Relaxed structures: Pnma SrH2(100) on F-43m GaP(110)

3 cells of SrH2(100) on 4 of GaP(110), with [010] along [1-10]; the film is strained by +0.3% and −0.6% in the plane and +0.2% along its normal. The learned potential PET-MAD placed the film on the substrate, for up to three pairs of terminations. DFT then relaxed up to 6 Å on each side of the interface, with the rest of the substrate held and the rest of the film rigid, and the same atoms of each slab alone.

The interface (40 Ga, 72 H, 40 P and 36 Sr atoms), relaxed in r2SCAN+rVV10:
188
Lattice="3.8427 0 0 0 21.7377 0 0 0 50.4" pbc="T T F"
P 3.837 1.202 6.699
P 3.837 6.637 6.699
P 3.837 12.071 6.699
P 3.837 17.506 6.699
Ga 1.916 2.338 7.299
Ga 1.916 7.773 7.299
Ga 1.916 13.207 7.299
Ga 1.916 18.642 7.299
Ga 3.842 0.001 8.748
Ga 3.842 5.435 8.748
Ga 3.842 10.87 8.748
Ga 3.842 16.304 8.748
P 1.919 4.078 8.834
P 1.919 9.512 8.834
P 1.919 14.946 8.834
P 1.919 20.381 8.834
P 3.842 1.336 10.725
P 3.842 6.77 10.725
P 3.842 12.204 10.725
P 3.842 17.639 10.725
Ga 1.922 2.704 10.763
Ga 1.922 8.138 10.763
Ga 1.922 13.572 10.763
Ga 1.922 19.007 10.763
Ga 0 0 12.661
P 1.921 4.076 12.661
Ga 0 5.434 12.661
P 1.921 9.51 12.661
Ga 0 10.869 12.661
P 1.921 14.945 12.661
Ga 0 16.303 12.661
P 1.921 20.379 12.661
P 0 1.359 14.583
Ga 1.921 2.717 14.583
P 0 6.793 14.583
Ga 1.921 8.152 14.583
P 0 12.227 14.583
Ga 1.921 13.586 14.583
P 0 17.662 14.583
Ga 1.921 19.02 14.583
Ga 0 0 16.504
P 1.921 4.076 16.504
Ga 0 5.434 16.504
P 1.921 9.51 16.504
Ga 0 10.869 16.504
P 1.921 14.945 16.504
Ga 0 16.303 16.504
P 1.921 20.379 16.504
P 0 1.359 18.425
Ga 1.921 2.717 18.425
P 0 6.793 18.425
Ga 1.921 8.152 18.425
P 0 12.227 18.425
Ga 1.921 13.586 18.425
P 0 17.662 18.425
Ga 1.921 19.02 18.425
Ga 0 10.796 20.257
P 1.92 14.991 20.292
Ga 3.841 16.327 20.347
Ga 3.842 0.003 20.352
P 1.921 4.062 20.41
Ga 0 5.45 20.378
P 1.921 9.463 20.368
P 1.921 20.371 20.371
P 3.841 12.24 22.048
Ga 1.919 13.552 22.115
P 3.841 1.331 22.298
P 3.842 6.849 22.307
P 3.841 17.657 22.301
Ga 1.919 19.012 22.311
Ga 1.92 2.723 22.4
Ga 1.921 8.235 22.416
Ga 0.001 10.961 23.947
Ga 3.84 16.064 24.022
Ga 3.841 5.381 24.109
P 1.919 14.727 24.107
Ga 3.841 21.557 24.089
P 1.919 3.983 24.415
P 1.922 9.632 24.351
P 1.919 20.172 24.36
H 0.002 12.165 25.03
H 3.84 0.773 25.4
H 3.84 6.328 25.504
H 3.84 16.676 25.654
Sr 1.917 7.718 26.833
Sr 3.838 18.972 26.757
Sr 1.918 0.793 26.924
Sr 1.916 15.07 26.923
Sr 3.838 4.185 27.061
Sr 3.835 11.158 27.086
H 3.838 8.919 27.184
H 3.839 1.935 27.304
H 1.917 5.466 27.503
H 1.914 12.723 27.502
H 1.916 20.122 27.495
H 1.916 17.258 28.025
H 1.917 2.852 28.445
H 1.915 10.057 28.393
H 3.837 14.742 28.407
H 3.837 21.578 28.6
H 3.838 7.022 28.678
H 3.837 18.919 29.214
H 3.838 4.424 29.438
H 3.837 11.683 29.424
Sr 1.916 20.259 29.907
Sr 3.837 2.143 30.007
Sr 1.916 5.683 29.962
Sr 3.837 9.269 30.009
Sr 1.915 12.897 29.973
Sr 3.837 16.698 30.038
H 1.915 15.296 30.511
H 1.915 0.776 30.612
H 1.916 8.008 30.637
H 1.917 3.64 31.392
H 1.917 10.886 31.392
H 1.917 18.132 31.392
H 3.837 6.189 31.72
H 3.837 13.435 31.72
H 3.837 20.681 31.72
H 3.835 1.805 32.473
H 3.835 9.051 32.473
H 3.835 16.297 32.473
Sr 1.914 0.484 33.072
Sr 1.914 7.73 33.072
Sr 1.914 14.976 33.072
Sr 3.834 4.106 33.207
Sr 3.834 11.352 33.207
Sr 3.834 18.598 33.207
H 1.914 5.428 33.804
H 1.914 12.674 33.804
H 1.914 19.92 33.804
H 1.915 2.57 34.557
H 1.915 9.816 34.557
H 1.915 17.062 34.557
H 3.837 0.021 34.887
H 3.837 7.267 34.887
H 3.837 14.513 34.887
H 3.839 4.406 35.637
H 3.839 11.652 35.637
H 3.839 18.898 35.637
Sr 1.917 5.727 36.237
Sr 1.917 12.973 36.237
Sr 1.917 20.219 36.237
Sr 3.84 2.104 36.373
Sr 3.84 9.35 36.373
Sr 3.84 16.596 36.373
H 1.917 0.783 36.972
H 1.917 8.029 36.972
H 1.917 15.275 36.972
H 1.917 3.64 37.722
H 1.917 10.886 37.722
H 1.917 18.132 37.722
H 3.837 6.189 38.05
H 3.837 13.435 38.05
H 3.837 20.681 38.05
H 3.836 1.802 38.783
H 3.836 9.048 38.783
H 3.836 16.294 38.783
Sr 1.915 0.506 39.431
Sr 1.915 7.752 39.431
Sr 1.915 14.998 39.431
Sr 3.837 4.094 39.524
Sr 3.837 11.34 39.524
Sr 3.837 18.586 39.524
H 1.917 5.444 40.094
H 1.917 12.69 40.094
H 1.917 19.936 40.094
H 1.917 2.616 40.882
H 1.917 9.861 40.882
H 1.917 17.107 40.882
H 3.84 0.026 41.262
H 3.84 7.272 41.262
H 3.84 14.518 41.262
H 3.841 4.464 41.91
H 3.841 11.71 41.91
H 3.841 18.956 41.91
Sr 1.921 5.682 42.498
Sr 1.921 12.928 42.498
Sr 1.921 20.174 42.498
Sr 0.003 2.195 42.856
Sr 0.003 9.441 42.856
Sr 0.003 16.686 42.856
H 1.923 0.657 43.45
H 1.923 7.903 43.45
H 1.923 15.149 43.45
H 1.92 3.572 43.723
H 1.92 10.818 43.723
H 1.92 18.064 43.723

The strained slab of Pnma SrH2(100) alone (72 H and 36 Sr atoms), relaxed in r2SCAN+rVV10:
108
Lattice="3.8427 0 0 0 21.7377 0 0 0 32" pbc="T T F"
H 3.837 6.255 7.001
H 3.838 13.5 7.001
H 3.836 20.747 7.002
H 3.836 1.933 7.261
H 3.838 9.178 7.26
H 3.838 16.424 7.258
Sr 1.914 0.398 7.88
Sr 1.915 7.644 7.88
Sr 1.916 14.89 7.879
Sr 3.836 4.149 8.24
Sr 3.837 11.395 8.24
Sr 3.836 18.64 8.239
H 1.914 5.372 8.808
H 1.915 12.617 8.808
H 1.914 19.863 8.808
H 1.915 2.577 9.455
H 1.916 9.822 9.454
H 1.915 17.067 9.454
H 3.835 7.218 9.837
H 3.836 14.463 9.837
H 3.835 21.709 9.838
H 3.835 4.39 10.629
H 3.836 11.636 10.629
H 3.836 18.881 10.628
Sr 1.914 5.737 11.211
Sr 1.914 12.983 11.211
Sr 1.914 20.229 11.211
Sr 3.834 2.085 11.315
Sr 3.835 9.331 11.315
Sr 3.835 16.576 11.315
H 1.913 0.784 11.936
H 1.913 8.03 11.936
H 1.914 15.276 11.936
H 1.914 3.65 12.675
H 1.914 10.896 12.675
H 1.914 18.141 12.675
H 3.834 6.198 13.004
H 3.834 13.444 13.004
H 3.834 20.69 13.004
H 3.832 1.814 13.757
H 3.832 9.06 13.757
H 3.832 16.306 13.757
Sr 1.911 0.493 14.355
Sr 1.911 7.739 14.355
Sr 1.911 14.985 14.355
Sr 3.831 4.116 14.491
Sr 3.831 11.362 14.491
Sr 3.831 18.608 14.491
H 1.911 5.437 15.088
H 1.911 12.683 15.088
H 1.911 19.929 15.088
H 1.912 2.58 15.841
H 1.912 9.826 15.841
H 1.912 17.072 15.841
H 3.834 0.031 16.171
H 3.834 7.277 16.171
H 3.834 14.523 16.171
H 3.836 4.415 16.92
H 3.836 11.661 16.92
H 3.836 18.907 16.92
Sr 1.914 5.736 17.521
Sr 1.914 12.982 17.521
Sr 1.914 20.228 17.521
Sr 3.837 2.114 17.656
Sr 3.837 9.36 17.656
Sr 3.837 16.605 17.656
H 1.914 0.792 18.256
H 1.914 8.038 18.256
H 1.914 15.284 18.256
H 1.914 3.65 19.006
H 1.914 10.896 19.006
H 1.914 18.141 19.006
H 3.834 6.198 19.334
H 3.834 13.444 19.334
H 3.834 20.69 19.334
H 3.833 1.812 20.066
H 3.833 9.057 20.066
H 3.833 16.303 20.066
Sr 1.912 0.516 20.714
Sr 1.912 7.762 20.714
Sr 1.912 15.008 20.714
Sr 3.834 4.104 20.808
Sr 3.834 11.35 20.808
Sr 3.834 18.596 20.808
H 1.914 5.453 21.378
H 1.914 12.699 21.378
H 1.914 19.945 21.378
H 1.914 2.625 22.166
H 1.914 9.871 22.166
H 1.914 17.117 22.166
H 3.837 0.036 22.546
H 3.837 7.282 22.546
H 3.837 14.528 22.546
H 3.838 4.473 23.193
H 3.838 11.719 23.193
H 3.838 18.965 23.193
Sr 1.918 5.692 23.782
Sr 1.918 12.938 23.782
Sr 1.918 20.184 23.782
Sr 0 2.204 24.14
Sr 0 9.45 24.14
Sr 0 16.696 24.14
H 1.92 0.666 24.734
H 1.92 7.912 24.734
H 1.92 15.158 24.734
H 1.917 3.582 25.007
H 1.917 10.828 25.007
H 1.917 18.073 25.007
